Relaxed point defects in ZnMg2O3 (Immm)

Each is one defect in a periodic cell, named by the atoms that it adds and removes. Nearby atoms may have rearranged, and its site needn't be the most stable one. Unless it was free, the lattice is the bulk crystal's, which may come from another functional.

One interstitial O atom (Mg32O49Zn16, charge -2), loosely relaxed in r2SCAN:
97
Lattice="5.9833 0 -8.4463 5.9833 0 8.4463 5.9833 -8.9626 0" pbc="T T T"
Mg 10.445 -7.474 -6.294
O 8.971 -6.033 -6.336
O 8.983 -2.958 -6.33
Mg 7.481 -1.487 -6.343
O 11.638 -8.958 -6.016
O 10.472 -4.478 -4.27
Zn 9.003 -8.958 -4.225
O 10.409 -7.359 -4.163
O 13.463 -7.394 -4.2
Mg 11.959 -5.978 -4.219
Mg 8.97 -5.938 -4.231
O 7.478 -4.47 -4.239
Mg 5.975 -2.983 -4.218
Mg 8.984 -2.984 -4.219
O 4.426 -1.599 -4.165
O 7.48 -1.57 -4.2
Zn 5.973 -0.002 -4.157
Zn 8.987 -0.003 -4.164
O 5.93 -5.928 -2.174
O 9.026 -5.924 -2.174
O 11.914 -3.039 -2.17
Mg 10.449 -7.454 -2.114
Mg 13.462 -7.473 -2.115
Mg 7.478 -7.425 -2.139
O 11.973 -6.033 -2.101
Zn 7.479 -4.488 -2.089
Zn 10.47 -4.485 -2.147
Zn 13.462 -4.487 -2.088
O 5.991 -2.935 -2.1
O 8.967 -2.933 -2.101
Mg 4.467 -1.512 -2.114
Mg 7.478 -1.493 -2.115
Mg 10.488 -1.509 -2.118
O 2.995 -0.001 -2.123
O 5.976 -0.001 -2.12
O 8.98 -0.001 -2.119
O 7.483 -7.005 -0.277
Zn 8.984 -8.957 -0.047
Zn 14.961 -8.961 0.018
O 13.462 -7.464 -0.009
O 10.479 -7.425 -0.007
O 16.443 -7.424 -0.006
Mg 11.971 -6 0.003
Mg 14.953 -6 0.002
Mg 5.978 -5.904 -0.019
Mg 8.982 -5.903 -0.018
O 13.462 -4.624 0.019
O 4.49 -4.483 0.013
O 10.469 -4.482 0.013
O 7.479 -4.336 0.017
Mg 3.008 -3.062 -0.018
Mg 11.955 -3.057 -0.018
Mg 5.987 -2.959 0.005
Mg 8.971 -2.959 0.004
O 4.495 -1.533 -0.008
O 7.479 -1.497 -0.009
O 10.46 -1.533 -0.007
Zn 5.971 -0.001 0.018
O 1.476 -0.003 0.975
O 12.028 -8.961 2.12
O 14.893 -8.96 2.121
Mg 7.479 -7.486 2.113
Mg 10.494 -7.477 2.148
Mg 13.461 -7.484 2.124
O 5.975 -6.004 2.115
O 8.982 -6.005 2.114
O 11.97 -6.033 2.111
Zn 4.49 -4.478 2.112
Zn 7.48 -4.493 2.095
Zn 10.47 -4.479 2.112
Zn 13.462 -4.478 2.097
O 11.96 -2.957 2.116
O 5.991 -2.928 2.113
O 8.969 -2.928 2.113
Mg 4.512 -1.483 2.146
Mg 7.479 -1.476 2.124
Mg 10.445 -1.483 2.149
O 9.288 -8.961 2.413
Zn 11.944 -8.956 4.221
O 13.461 -7.405 4.231
Mg 8.982 -5.977 4.225
Mg 11.969 -5.94 4.215
O 7.478 -4.492 4.206
O 10.47 -4.48 4.175
Mg 5.989 -3.019 4.218
Mg 8.967 -3.02 4.217
O 7.478 -1.55 4.231
O 10.527 -7.365 4.278
O 4.546 -1.594 4.277
Mg 10.488 -7.455 6.328
O 8.968 -6.035 6.343
Zn 10.471 -4.487 6.298
O 9.027 -3.044 6.274
Mg 7.478 -1.539 6.309
O 5.978 -0.001 6.322
O 7.485 -1.966 8.173
Zn 11.928 -8.953 8.395
